Relaxed point defects in AgIn4GaSe8 (P-42m)

Each is one defect in a periodic cell, named by the atoms that it adds and removes. Nearby atoms may have rearranged, and its site needn't be the most stable one. Unless it was free, the lattice is the bulk crystal's, which may come from another functional.

One Se vacancy (Ag4Ga4In16Se31, charge +2), relaxed in r2SCAN+rVV10:
55
Lattice="-11.5876 0 0 0 -11.5876 0 -5.7938 -5.7938 11.5424" pbc="T T T"
Ag -0.062 -0.081 0.022
Ag -5.787 -11.576 0.086
Ag -11.564 -5.788 0.096
Ag -5.951 -5.98 0.675
Se -7.431 -9.984 1.348
Se -1.584 -10.009 1.38
Se -4.06 -7.473 1.385
Se -9.993 -7.429 1.38
Se -1.617 -4.193 1.368
Se -7.461 -4.09 1.369
Se -9.994 -1.596 1.386
Se -4.206 -1.628 1.371
In -5.797 -8.711 2.849
In -8.693 -11.588 2.903
In -2.906 -11.604 2.883
In -11.607 -8.691 2.919
In -8.715 -5.789 2.863
In -2.897 -5.763 2.925
In -11.605 -2.889 2.892
In -5.784 -2.895 2.927
Se -7.166 -7.173 4.541
Se -12.982 -12.978 4.6
Se -7.195 -12.992 4.615
Se -10.209 -10.214 4.605
Se -4.467 -10.246 4.563
Se -13.013 -7.201 4.627
Se -10.231 -4.44 4.569
Se -4.415 -4.411 4.623
Ga -8.687 -8.69 5.66
Ga -3 -8.7 5.699
Ga -8.692 -2.973 5.701
Ga -2.897 -14.48 5.77
Se -10.202 -13.005 6.875
Se -13.023 -10.201 6.861
Se -7.12 -10.081 6.922
Se -10.076 -7.103 6.894
Se -4.389 -12.976 6.982
Se -4.43 -7.164 6.963
Se -12.979 -4.383 6.984
Se -7.165 -4.413 6.967
In -8.253 -11.973 8.198
In -11.974 -8.243 8.154
In -11.558 -14.494 8.668
In -5.713 -14.546 8.659
In -14.476 -11.573 8.667
In -5.746 -8.64 8.727
In -8.625 -5.762 8.718
In -14.533 -5.735 8.654
Se -10.001 -15.807 10.2
Se -7.323 -13.168 10.173
Se -12.953 -12.97 10.152
Se -15.784 -10.02 10.201
Se -7.469 -7.483 10.212
Se -13.145 -7.351 10.156
Se -15.798 -15.822 10.262

One Se vacancy (Ag4Ga4In16Se31, charge -2), relaxed in r2SCAN+rVV10:
55
Lattice="-11.5876 0 0 0 -11.5876 0 -5.7938 -5.7938 11.5424" pbc="T T T"
Ag -11.583 -11.568 0.001
Se -4.385 -7.199 1.283
Se -7.205 -4.314 1.301
Se -1.566 -4.198 1.348
Se -7.395 -9.989 1.35
Se -1.59 -9.969 1.392
Se -9.984 -7.341 1.4
Se -9.988 -1.598 1.367
Se -4.193 -1.546 1.38
In -2.896 -5.814 2.827
In -8.687 -11.578 2.883
In -2.877 -11.566 2.933
In -11.557 -8.678 2.916
In -5.815 -8.652 2.864
In -8.597 -5.796 2.896
In -11.567 -2.904 2.905
In -5.784 -2.881 2.875
Se -4.375 -4.398 4.545
Se -12.955 -12.984 4.602
Se -7.176 -12.983 4.566
Se -10.205 -10.223 4.583
Se -4.444 -10.171 4.564
Se -7.225 -7.252 4.649
Se -13.013 -7.181 4.557
Se -10.128 -4.407 4.567
Ga -8.685 -14.46 5.814
Ga -2.921 -8.697 5.781
Ga -14.472 -2.907 5.755
Ga -8.743 -8.734 5.886
Se -4.42 -13.01 6.896
Se -13.002 -10.127 6.942
Se -4.443 -7.187 6.935
Se -12.981 -4.423 6.918
Se -7.183 -4.436 6.924
Se -10.098 -12.959 7.019
Se -10.295 -7.316 7.064
Se -7.396 -10.288 7.157
In -14.49 -11.567 8.52
In -11.564 -14.474 8.551
In -5.778 -14.521 8.631
In -5.855 -8.741 8.589
In -14.469 -5.841 8.639
In -8.751 -5.836 8.566
In -11.446 -9.015 9.127
In -8.983 -11.472 9.316
Se -15.756 -15.811 10.13
Se -10.03 -15.822 10.106
Se -13.052 -13.031 10.085
Se -15.814 -10.035 10.091
Se -7.392 -7.37 10.136
Se -7.277 -13.306 10.216
Se -13.241 -7.35 10.205
Ag -11.238 -11.215 10.915
Ag -5.794 -11.604 11.501
Ag -11.611 -5.801 11.508

One Se vacancy (Ag4Ga4In16Se31, charge -1, atomic moments summing to 0.7 μB), relaxed in r2SCAN+rVV10:
55
Lattice="-11.5876 0 0 0 -11.5876 0 -5.7938 -5.7938 11.5424" pbc="T T T"
Ag -11.574 -11.554 -0.001
Se -7.381 -9.98 1.346
Se -4.342 -7.19 1.274
Se -7.196 -4.306 1.276
Se -1.596 -9.967 1.388
Se -9.99 -7.356 1.387
Se -1.557 -4.181 1.371
Se -9.986 -1.591 1.37
Se -4.19 -1.559 1.38
In -8.673 -11.575 2.88
In -2.888 -11.565 2.925
In -11.565 -8.68 2.914
In -5.803 -8.629 2.851
In -8.603 -5.792 2.864
In -2.885 -5.794 2.85
In -11.562 -2.887 2.923
In -5.78 -2.89 2.878
Se -12.98 -12.988 4.609
Se -7.16 -12.976 4.568
Se -10.2 -10.226 4.576
Se -4.443 -10.153 4.561
Se -12.999 -7.176 4.569
Se -7.223 -7.237 4.635
Se -10.108 -4.396 4.565
Se -4.392 -4.41 4.562
Ga -8.665 -14.452 5.81
Ga -2.907 -8.687 5.785
Ga -2.905 -2.916 5.772
Ga -8.733 -8.74 5.856
Se -4.431 -13.003 6.918
Se -12.995 -10.163 6.945
Se -12.988 -4.433 6.929
Se -10.15 -12.968 6.989
Se -4.435 -7.2 6.957
Se -7.19 -4.424 6.957
Se -7.383 -10.292 7.144
Se -10.282 -7.357 7.097
In -11.576 -14.5 8.567
In -14.495 -11.594 8.551
In -5.838 -8.75 8.618
In -8.739 -5.846 8.602
In -5.827 -14.478 8.667
In -14.462 -5.853 8.658
In -11.443 -9.051 9.024
In -9.043 -11.437 9.107
Se -15.757 -15.785 10.133
Se -10.04 -15.838 10.122
Se -13.016 -13.02 10.109
Se -15.813 -10.058 10.118
Se -7.4 -13.208 10.199
Se -13.182 -7.427 10.184
Se -7.381 -7.386 10.158
Ag -11.194 -11.184 10.932
Ag -5.817 -11.616 11.521
Ag -11.622 -5.822 11.525

One In vacancy (Ag4Ga4In15Se32, charge -3), relaxed in r2SCAN+rVV10:
55
Lattice="-11.5876 0 0 0 -11.5876 0 -5.7938 -5.7938 11.5424" pbc="T T T"
Ag -5.744 -11.598 0.052
Ag -5.842 -5.783 0.061
Ag -11.679 -11.535 0.219
Ag -11.488 -5.865 0.235
Se -7.358 -10.038 1.406
Se -4.237 -7.342 1.422
Se -1.608 -4.232 1.428
Se -7.397 -4.141 1.386
Se -9.986 -1.564 1.433
Se -4.196 -1.635 1.405
Se -1.524 -9.84 1.456
Se -10.084 -7.536 1.526
In -2.847 -11.456 2.733
In -8.736 -5.899 2.735
In -5.803 -8.69 2.934
In -11.592 -2.897 2.922
In -5.799 -2.894 2.935
In -8.831 -11.45 2.995
In -2.759 -5.927 3.002
Se -13.024 -12.959 4.543
Se -10.283 -10.018 4.521
Se -12.889 -7.356 4.531
Se -7.214 -12.959 4.586
Se -4.406 -10.23 4.575
Se -7.179 -7.144 4.579
Se -10.153 -4.417 4.55
Se -4.376 -4.413 4.586
Ga -8.726 -8.7 5.661
Ga -2.868 -8.663 5.664
Ga -8.71 -2.888 5.728
Ga -2.887 -2.887 5.73
Se -10.219 -12.967 6.908
Se -13.015 -10.215 6.947
Se -7.19 -10.159 6.913
Se -10.172 -7.156 6.945
Se -4.41 -7.214 6.918
Se -12.961 -4.398 6.907
Se -4.392 -12.995 6.965
Se -7.211 -4.372 6.964
In -11.579 -14.492 8.623
In -8.671 -11.586 8.566
In -11.577 -8.7 8.562
In -5.788 -8.702 8.61
In -14.484 -5.81 8.56
In -5.786 -14.491 8.663
In -14.477 -11.588 8.663
In -8.683 -5.81 8.662
Se -15.841 -15.91 10.132
Se -7.314 -13.078 10.137
Se -10.044 -10.061 10.1
Se -13.114 -7.338 10.094
Se -9.984 -15.783 10.165
Se -13.169 -13.2 10.166
Se -15.852 -10.046 10.162
Se -7.314 -7.361 10.159

One In vacancy (Ag4Ga4In15Se32, charge -2, atomic moments summing to 0.7 μB), relaxed in r2SCAN+rVV10:
55
Lattice="-11.5876 0 0 0 -11.5876 0 -5.7938 -5.7938 11.5424" pbc="T T T"
Ag -5.81 -5.771 0.042
Ag -5.768 -0.017 0.029
Ag -0.115 -11.54 0.214
Ag -11.454 -5.856 0.244
Se -7.362 -10.025 1.392
Se -1.521 -9.816 1.418
Se -4.232 -7.345 1.416
Se -7.41 -4.197 1.397
Se -1.604 -4.248 1.408
Se -4.198 -1.596 1.41
Se -9.989 -1.548 1.418
Se -10.096 -7.582 1.493
In -2.829 -11.459 2.782
In -8.754 -5.91 2.802
In -5.799 -8.693 2.924
In -11.595 -2.895 2.893
In -5.802 -2.898 2.923
In -8.817 -11.447 2.992
In -2.775 -5.922 3.005
Se -12.993 -12.954 4.542
Se -10.278 -9.968 4.475
Se -12.905 -7.368 4.521
Se -10.183 -4.42 4.547
Se -7.222 -12.968 4.576
Se -4.397 -10.223 4.575
Se -7.177 -7.153 4.583
Se -4.376 -4.406 4.582
Ga -8.721 -8.704 5.685
Ga -2.869 -8.665 5.693
Ga -8.711 -2.898 5.729
Ga -2.886 -2.878 5.726
Se -10.219 -12.972 6.911
Se -7.184 -10.165 6.924
Se -10.172 -7.157 6.949
Se -4.418 -7.217 6.934
Se -12.966 -4.391 6.913
Se -4.389 -12.987 6.953
Se -13.005 -10.22 6.951
Se -7.21 -4.384 6.955
In -11.581 -14.49 8.629
In -5.786 -14.491 8.642
In -8.673 -11.59 8.573
In -11.577 -8.7 8.571
In -5.792 -8.706 8.633
In -14.483 -5.811 8.568
In -14.478 -11.586 8.657
In -8.684 -5.806 8.66
Se -15.848 -15.904 10.126
Se -7.298 -13.077 10.133
Se -10.021 -10.041 10.105
Se -13.133 -7.359 10.103
Se -9.989 -15.787 10.172
Se -13.161 -13.182 10.171
Se -15.838 -10.045 10.185
Se -7.328 -7.363 10.177

One interstitial Se atom (Ag4Ga4In16Se33, charge -2), relaxed in r2SCAN+rVV10:
57
Lattice="-11.5876 0 0 0 -11.5876 0 -5.7938 -5.7938 11.5424" pbc="T T T"
Ag -5.752 -5.871 0.091
Ag -11.524 -0.064 0.109
Ag -5.981 -11.421 0.185
Se -7.825 -9.576 0.582
Se -4.066 -7.46 1.342
Se -9.938 -1.758 1.343
Se -10.191 -7.214 1.402
Se -1.528 -10.083 1.495
Se -7.319 -4.296 1.498
Se -1.718 -4.097 1.455
Se -4.397 -1.418 1.623
In -8.798 -11.277 2.335
In -6.125 -8.611 2.34
In -11.64 -8.604 2.984
In -8.797 -5.771 2.987
In -2.937 -5.802 2.963
In -11.596 -2.886 2.966
In -2.958 -11.473 3.14
In -5.936 -2.853 3.137
Se -6.603 -10.806 3.66
Se -10.186 -10.27 4.433
Se -7.133 -7.218 4.439
Se -12.971 -12.991 4.678
Se -12.836 -6.971 4.666
Se -10.431 -4.575 4.67
Se -4.417 -4.426 4.674
Se -7.582 -13.307 4.76
Se -4.096 -9.831 4.764
Ga -8.026 -9.381 5.095
Ga -14.491 -14.501 5.831
Ga -14.196 -8.524 5.946
Ga -8.879 -3.211 5.946
Se -4.459 -12.94 6.841
Se -10.064 -7.329 6.992
Se -10.263 -13.078 7.062
Se -7.062 -10.346 7.124
Se -12.776 -10.128 7.057
Se -4.33 -7.139 7.057
Se -7.266 -4.622 7.057
Se -13.016 -4.385 7.092
In -5.919 -14.463 8.482
In -14.524 -11.469 8.483
In -8.77 -11.595 8.692
In -11.447 -8.586 8.736
In -5.821 -8.63 8.684
In -8.812 -5.938 8.738
In -11.632 -14.485 8.795
In -14.502 -5.782 8.793
Se -16.001 -15.763 10.083
Se -7.379 -13.185 10.146
Se -13.241 -12.987 10.084
Se -15.813 -10.013 10.141
Se -10.024 -15.841 10.257
Se -9.986 -10.023 10.292
Se -13.141 -7.386 10.255
Se -7.379 -7.405 10.291
Ag -5.969 -11.429 11.517

One interstitial Se atom (Ag4Ga4In16Se33, charge -1, atomic moments summing to 0.7 μB), relaxed in r2SCAN+rVV10:
57
Lattice="-11.5876 0 0 0 -11.5876 0 -5.7938 -5.7938 11.5424" pbc="T T T"
Ag -5.726 -5.891 0.115
Ag -11.515 -0.094 0.123
Ag -5.966 -11.435 0.163
Se -7.829 -9.576 0.668
Se -3.983 -7.457 1.314
Se -9.944 -1.837 1.316
Se -10.192 -7.211 1.413
Se -1.507 -10.092 1.484
Se -7.31 -4.311 1.485
Se -1.715 -4.099 1.464
Se -4.376 -1.439 1.589
In -8.991 -11.322 2.364
In -6.079 -8.418 2.368
In -11.661 -8.591 2.99
In -2.92 -5.791 2.986
In -8.811 -5.744 2.992
In -11.612 -2.895 2.989
In -2.952 -11.492 3.112
In -5.911 -2.865 3.111
Se -6.638 -10.771 3.421
Se -10.206 -10.254 4.476
Se -7.148 -7.197 4.479
Se -7.57 -13.249 4.684
Se -12.98 -12.98 4.684
Se -4.157 -9.833 4.683
Se -12.867 -7.013 4.698
Se -10.389 -4.537 4.699
Se -4.424 -4.428 4.681
Ga -7.999 -9.404 5.028
Ga -14.483 -14.512 5.838
Ga -14.259 -8.574 5.953
Ga -8.83 -3.141 5.956
Se -4.442 -12.96 6.878
Se -10.266 -13.054 7.047
Se -7.036 -10.366 7.05
Se -10.115 -7.286 7.016
Se -4.345 -7.136 7.045
Se -12.821 -10.149 7.084
Se -7.254 -4.579 7.087
Se -13.002 -4.399 7.088
In -14.528 -11.517 8.547
In -5.884 -14.46 8.551
In -8.755 -11.575 8.655
In -11.471 -8.579 8.748
In -5.824 -8.646 8.65
In -8.822 -5.931 8.75
In -11.599 -14.502 8.778
In -14.486 -5.802 8.779
Se -15.944 -15.789 10.143
Se -7.388 -13.16 10.149
Se -13.206 -13.048 10.139
Se -15.828 -10.013 10.145
Se -10.009 -15.821 10.287
Se -9.992 -10.036 10.271
Se -13.169 -7.394 10.287
Se -7.364 -7.413 10.269
Ag -5.971 -11.426 11.524

One interstitial Ga atom (Ag4Ga5In16Se32, charge +3), relaxed in r2SCAN+rVV10:
57
Lattice="-11.5876 0 0 0 -11.5876 0 -5.7938 -5.7938 11.5424" pbc="T T T"
Ga -8.718 -8.713 0.021
Ag -11.73 -11.747 0.332
Ag -5.693 -5.704 0.289
Se -7.269 -10.165 1.388
Se -1.69 -9.981 1.372
Se -4.159 -7.451 1.382
Se -10.168 -7.26 1.38
Se -7.442 -4.156 1.373
Se -1.651 -4.193 1.387
Se -9.972 -1.692 1.388
Se -4.215 -1.631 1.419
In -2.934 -11.616 2.94
In -2.915 -5.801 2.926
In -11.631 -2.933 2.928
In -5.818 -2.907 2.946
In -8.798 -11.687 2.975
In -11.695 -8.791 2.962
In -5.745 -8.633 2.969
In -8.634 -5.735 2.963
Se -12.99 -12.994 4.621
Se -7.21 -12.982 4.634
Se -10.215 -10.206 4.603
Se -4.442 -10.218 4.627
Se -12.982 -7.195 4.617
Se -7.219 -7.214 4.603
Se -10.231 -4.448 4.618
Se -4.435 -4.439 4.621
Ga -8.718 -8.706 5.832
Ga -2.918 -8.702 5.79
Ga -8.728 -2.918 5.793
Ga -2.92 -2.921 5.755
Se -10.251 -12.991 6.959
Se -4.426 -13.002 6.959
Se -12.998 -10.233 6.953
Se -7.201 -10.221 6.964
Se -10.234 -7.189 6.964
Se -4.432 -7.178 6.957
Se -13.007 -4.419 6.979
Se -7.199 -4.427 6.957
In -11.533 -14.591 8.62
In -5.89 -14.426 8.605
In -8.725 -11.599 8.644
In -14.591 -11.536 8.602
In -11.598 -8.729 8.645
In -5.821 -8.696 8.647
In -14.422 -5.894 8.621
In -8.696 -5.829 8.653
Se -15.953 -15.953 10.195
Se -9.971 -15.804 10.205
Se -7.449 -13.217 10.191
Se -13.069 -13.066 10.192
Se -10.051 -10.057 10.177
Se -15.795 -9.98 10.194
Se -13.21 -7.46 10.202
Se -7.365 -7.374 10.181
Ag -5.968 -11.458 11.37
Ag -11.465 -5.963 11.373

One interstitial Ga atom (Ag4Ga5In16Se32, charge +1), relaxed in r2SCAN+rVV10:
57
Lattice="-11.5876 0 0 0 -11.5876 0 -5.7938 -5.7938 11.5424" pbc="T T T"
Ag -5.856 -5.885 0.047
Ag -0.139 -0.169 0.179
Ga -9.747 -9.707 0.83
Se -1.642 -9.977 1.401
Se -4.165 -7.364 1.403
Se -7.342 -4.172 1.38
Se -1.632 -4.19 1.39
Se -9.966 -1.665 1.411
Se -4.194 -1.635 1.397
Se -7.164 -10.162 1.469
Se -10.172 -7.152 1.507
In -2.944 -11.592 2.902
In -11.616 -2.92 2.916
In -8.715 -11.641 2.982
In -11.664 -8.705 3.006
In -5.725 -8.619 2.965
In -2.899 -5.766 2.95
In -8.637 -5.679 2.966
In -5.785 -2.885 2.951
Se -12.968 -12.943 4.578
Se -10.178 -10.177 4.641
Se -4.417 -10.214 4.615
Se -7.185 -7.165 4.606
Se -10.236 -4.406 4.632
Se -7.201 -12.996 4.656
Se -13.007 -7.183 4.668
Se -4.397 -4.385 4.651
Ga -8.753 -14.478 5.803
Ga -14.461 -14.443 5.76
Ga -14.495 -8.741 5.798
Ga -8.676 -8.666 5.814
Se -4.372 -12.911 6.918
Se -4.419 -7.211 6.905
Se -7.216 -4.402 6.909
Se -12.903 -4.343 6.903
Se -10.229 -12.936 6.964
Se -12.956 -10.223 6.961
Se -7.163 -10.182 6.964
Se -10.197 -7.168 6.97
In -5.845 -14.391 8.498
In -14.363 -5.851 8.459
In -8.691 -11.561 8.635
In -11.561 -8.712 8.646
In -11.573 -14.458 8.676
In -14.461 -11.583 8.669
In -5.77 -8.674 8.66
In -8.671 -5.779 8.652
Se -16.035 -16.073 9.866
Se -7.383 -13.194 10.13
Se -13.19 -7.385 10.119
Se -9.963 -15.765 10.178
Se -13.246 -13.251 10.198
Se -10.061 -10.079 10.192
Se -15.754 -9.974 10.18
Se -7.433 -7.437 10.162
Ag -5.902 -11.475 11.389
Ag -11.456 -5.917 11.381

One interstitial Ga atom (Ag4Ga5In16Se32, charge +2, atomic moments summing to 0.7 μB), relaxed in r2SCAN+rVV10:
57
Lattice="-11.5876 0 0 0 -11.5876 0 -5.7938 -5.7938 11.5424" pbc="T T T"
Ag -5.809 -5.818 0.019
Ag -11.463 -11.472 0.227
Ga -9.521 -9.499 0.658
Se -1.65 -9.952 1.398
Se -4.203 -7.389 1.374
Se -7.382 -4.194 1.357
Se -1.649 -4.216 1.385
Se -9.959 -1.657 1.411
Se -4.23 -1.632 1.393
Se -7.238 -10.249 1.461
Se -10.25 -7.218 1.476
In -2.937 -11.614 2.895
In -5.759 -8.634 2.943
In -2.93 -5.799 2.939
In -8.637 -5.73 2.942
In -11.631 -2.932 2.902
In -5.809 -2.918 2.939
In -8.742 -11.722 3.065
In -11.725 -8.735 3.066
Se -12.971 -12.96 4.571
Se -4.445 -10.232 4.583
Se -7.202 -7.195 4.589
Se -10.237 -4.439 4.593
Se -4.412 -4.406 4.637
Se -7.186 -13.037 4.691
Se -10.187 -10.186 4.651
Se -13.04 -7.178 4.689
Ga -2.886 -14.464 5.749
Ga -8.683 -8.674 5.843
Ga -2.956 -8.745 5.802
Ga -8.755 -2.941 5.813
Se -4.375 -12.912 6.899
Se -12.989 -10.224 6.95
Se -4.455 -7.21 6.931
Se -12.906 -4.354 6.891
Se -7.219 -4.441 6.94
Se -10.231 -12.968 6.955
Se -7.164 -10.167 7.005
Se -10.181 -7.164 7.006
In -14.329 -5.897 8.441
In -5.884 -14.354 8.469
In -8.712 -11.579 8.634
In -11.571 -8.734 8.634
In -11.59 -14.471 8.67
In -14.48 -11.591 8.663
In -5.794 -8.659 8.724
In -8.663 -5.797 8.723
Se -15.905 -15.938 9.835
Se -7.411 -13.216 10.137
Se -13.207 -7.426 10.126
Se -9.989 -15.76 10.198
Se -13.212 -13.208 10.208
Se -15.755 -9.991 10.196
Se -10.004 -10.021 10.184
Se -7.284 -7.287 10.29
Ag -11.468 -5.943 11.341
Ag -5.941 -11.462 11.351

One interstitial In atom (Ag4Ga4In17Se32, charge +3), relaxed in r2SCAN+rVV10:
57
Lattice="-11.5876 0 0 0 -11.5876 0 -5.7938 -5.7938 11.5424" pbc="T T T"
In -8.72 -8.717 0.029
Ag -5.662 -5.673 0.328
Ag -0.187 -0.2 0.352
Se -1.683 -9.973 1.379
Se -4.163 -7.459 1.394
Se -7.451 -4.159 1.383
Se -1.668 -4.178 1.39
Se -9.97 -1.686 1.393
Se -4.194 -1.646 1.421
Se -7.176 -10.258 1.469
Se -10.261 -7.169 1.461
In -2.93 -11.614 2.937
In -2.916 -5.801 2.927
In -11.634 -2.928 2.926
In -5.814 -2.91 2.94
In -8.791 -11.709 3.009
In -11.713 -8.784 3
In -5.726 -8.642 3.008
In -8.644 -5.716 3
Se -12.989 -12.989 4.621
Se -7.192 -12.999 4.648
Se -10.212 -10.208 4.611
Se -4.426 -10.234 4.645
Se -12.999 -7.182 4.637
Se -7.219 -7.214 4.612
Se -10.244 -4.427 4.637
Se -4.439 -4.439 4.621
Ga -2.921 -2.918 5.745
Ga -8.717 -8.707 5.838
Ga -2.918 -8.703 5.796
Ga -8.723 -2.914 5.796
Se -10.234 -12.972 6.939
Se -4.427 -12.997 6.945
Se -12.985 -10.22 6.942
Se -4.449 -7.191 6.939
Se -7.209 -4.44 6.941
Se -7.199 -10.222 6.967
Se -10.235 -7.19 6.964
Se -13.004 -4.417 6.962
In -11.514 -14.581 8.58
In -5.902 -14.431 8.57
In -8.724 -11.597 8.649
In -14.584 -11.521 8.572
In -14.428 -5.907 8.579
In -11.593 -8.728 8.65
In -5.823 -8.694 8.651
In -8.696 -5.829 8.652
Se -16.04 -16.042 10.111
Se -12.984 -12.983 10.11
Se -9.975 -15.796 10.191
Se -7.443 -13.226 10.182
Se -15.788 -9.982 10.185
Se -10.038 -10.045 10.182
Se -13.218 -7.452 10.188
Se -7.39 -7.396 10.181
Ag -6.007 -11.42 11.334
Ag -11.424 -6.004 11.339

One interstitial In atom (Ag4Ga4In17Se32, charge +1), relaxed in r2SCAN+rVV10:
57
Lattice="-11.5876 0 0 0 -11.5876 0 -5.7938 -5.7938 11.5424" pbc="T T T"
Ag -5.897 -5.935 0.082
Ag -0.204 -0.248 0.22
In -9.635 -9.591 0.664
Se -1.625 -9.976 1.395
Se -4.15 -7.358 1.423
Se -7.331 -4.17 1.401
Se -1.663 -4.17 1.39
Se -9.953 -1.664 1.401
Se -4.177 -1.667 1.401
Se -6.998 -10.246 1.528
Se -10.264 -6.98 1.577
In -2.95 -11.588 2.883
In -11.613 -2.922 2.894
In -8.71 -11.618 2.968
In -11.649 -8.695 3.001
In -5.681 -8.612 3.009
In -2.887 -5.761 2.971
In -8.628 -5.638 3.017
In -5.784 -2.871 2.972
Se -12.955 -12.932 4.555
Se -10.17 -10.167 4.64
Se -4.396 -10.241 4.633
Se -7.181 -7.166 4.617
Se -7.222 -12.985 4.662
Se -13.004 -7.2 4.681
Se -10.258 -4.376 4.65
Se -4.384 -4.372 4.669
Ga -14.441 -14.42 5.753
Ga -8.791 -14.442 5.814
Ga -14.468 -8.78 5.809
Ga -8.671 -8.668 5.825
Se -4.355 -12.895 6.918
Se -4.405 -7.25 6.876
Se -7.258 -4.385 6.875
Se -12.892 -4.323 6.906
Se -10.256 -12.912 7
Se -12.934 -10.247 6.995
Se -7.164 -10.182 6.981
Se -10.195 -7.173 6.98
In -5.857 -14.383 8.439
In -14.352 -5.867 8.404
In -8.662 -5.769 8.647
In -11.579 -14.459 8.705
In -14.467 -11.583 8.699
In -8.692 -11.554 8.657
In -11.547 -8.715 8.664
In -5.765 -8.66 8.661
Se -16.201 -16.241 9.697
Se -7.365 -13.206 10.117
Se -13.194 -7.371 10.104
Se -9.94 -15.752 10.186
Se -13.299 -13.299 10.233
Se -10.099 -10.12 10.224
Se -15.744 -9.947 10.191
Se -7.48 -7.477 10.151
Ag -5.96 -11.409 11.327
Ag -11.387 -5.976 11.318

Se in place of one Ag atom (Ag3Ga4In16Se33, charge +3), relaxed in r2SCAN+rVV10:
56
Lattice="-11.5876 0 0 0 -11.5876 0 -5.7938 -5.7938 11.5424" pbc="T T T"
Ag -5.799 -11.587 0.019
Ag -11.584 -5.783 0.021
Se -11.604 -11.566 0.146
Se -7.39 -9.972 1.338
Se -4.15 -7.435 1.322
Se -1.614 -4.195 1.338
Se -7.452 -4.136 1.338
Se -10.024 -1.562 1.317
Se -1.605 -9.98 1.352
Se -9.994 -7.371 1.369
Se -4.218 -1.594 1.367
In -8.608 -11.51 2.945
In -5.792 -8.675 2.875
In -8.668 -5.794 2.895
In -2.911 -5.795 2.875
In -11.665 -2.977 2.945
In -5.796 -2.918 2.894
In -2.974 -11.659 2.964
In -11.516 -8.613 2.969
Se -12.953 -12.963 4.601
Se -7.192 -13.001 4.58
Se -10.206 -10.221 4.602
Se -4.404 -10.169 4.581
Se -13.005 -7.181 4.584
Se -7.162 -7.178 4.58
Se -10.173 -4.394 4.577
Se -4.407 -4.421 4.578
Ga -8.679 -14.495 5.808
Ga -8.671 -8.684 5.761
Ga -2.918 -8.667 5.806
Ga -2.901 -2.911 5.76
Se -10.2 -12.969 6.937
Se -4.405 -12.974 6.917
Se -12.979 -10.192 6.927
Se -7.17 -10.201 6.931
Se -10.195 -7.178 6.916
Se -12.97 -4.412 6.928
Se -4.445 -7.143 6.984
Se -7.151 -4.433 6.982
In -11.559 -14.506 8.612
In -5.788 -14.439 8.627
In -14.487 -11.579 8.606
In -8.667 -11.608 8.614
In -11.595 -8.681 8.604
In -5.773 -8.748 8.635
In -14.427 -5.808 8.628
In -8.73 -5.799 8.627
Se -13.196 -13.212 10.135
Se -9.962 -9.972 10.136
Se -10.005 -15.816 10.171
Se -15.634 -15.659 10.227
Se -7.355 -13.163 10.171
Se -15.783 -10.025 10.173
Se -7.514 -7.541 10.23
Se -13.149 -7.382 10.168
Ag -11.605 -11.567 11.52

Se in place of one Ag atom (Ag3Ga4In16Se33, charge +1), relaxed in r2SCAN+rVV10:
56
Lattice="-11.5876 0 0 0 -11.5876 0 -5.7938 -5.7938 11.5424" pbc="T T T"
Ag -5.781 -0.004 -0.001
Se -11.161 -11.097 0.619
Se -7.378 -9.994 1.348
Se -7.443 -4.166 1.347
Se -1.624 -4.209 1.328
Se -4.206 -1.625 1.343
Se -10.008 -7.381 1.378
Se -4.195 -7.408 1.357
Se -9.972 -1.62 1.429
Se -1.664 -9.919 1.485
In -2.981 -11.672 2.946
In -8.635 -11.533 2.944
In -5.803 -8.688 2.889
In -8.689 -5.795 2.89
In -2.912 -5.799 2.885
In -11.675 -2.973 2.928
In -5.812 -2.909 2.881
In -11.55 -8.608 2.988
Se -12.989 -12.994 4.599
Se -7.168 -12.995 4.592
Se -10.22 -10.222 4.595
Se -4.41 -10.194 4.582
Se -7.199 -7.2 4.582
Se -12.999 -7.14 4.622
Se -10.198 -4.401 4.576
Se -4.423 -4.418 4.569
Ga -8.696 -14.477 5.771
Ga -14.481 -8.692 5.772
Ga -8.702 -8.711 5.77
Ga -2.925 -2.927 5.774
Se -10.225 -12.988 6.929
Se -4.418 -12.994 6.933
Se -7.204 -10.252 6.894
Se -12.98 -10.211 6.925
Se -10.225 -7.204 6.904
Se -4.44 -7.21 6.901
Se -13.001 -4.422 6.944
Se -7.203 -4.424 6.908
In -11.578 -14.522 8.628
In -5.858 -14.5 8.591
In -14.479 -11.615 8.62
In -8.712 -11.601 8.619
In -11.593 -8.71 8.622
In -5.837 -8.748 8.589
In -14.51 -5.872 8.588
In -8.688 -5.875 8.606
Se -9.987 -15.851 10.115
Se -15.677 -15.688 10.096
Se -13.136 -13.172 10.148
Se -7.373 -13.167 10.145
Se -15.805 -10.029 10.108
Se -9.986 -9.994 10.145
Se -13.164 -7.38 10.144
Se -7.229 -7.29 10.095
Ag -17.371 -11.581 11.538
Ag -11.582 -11.555 11.535
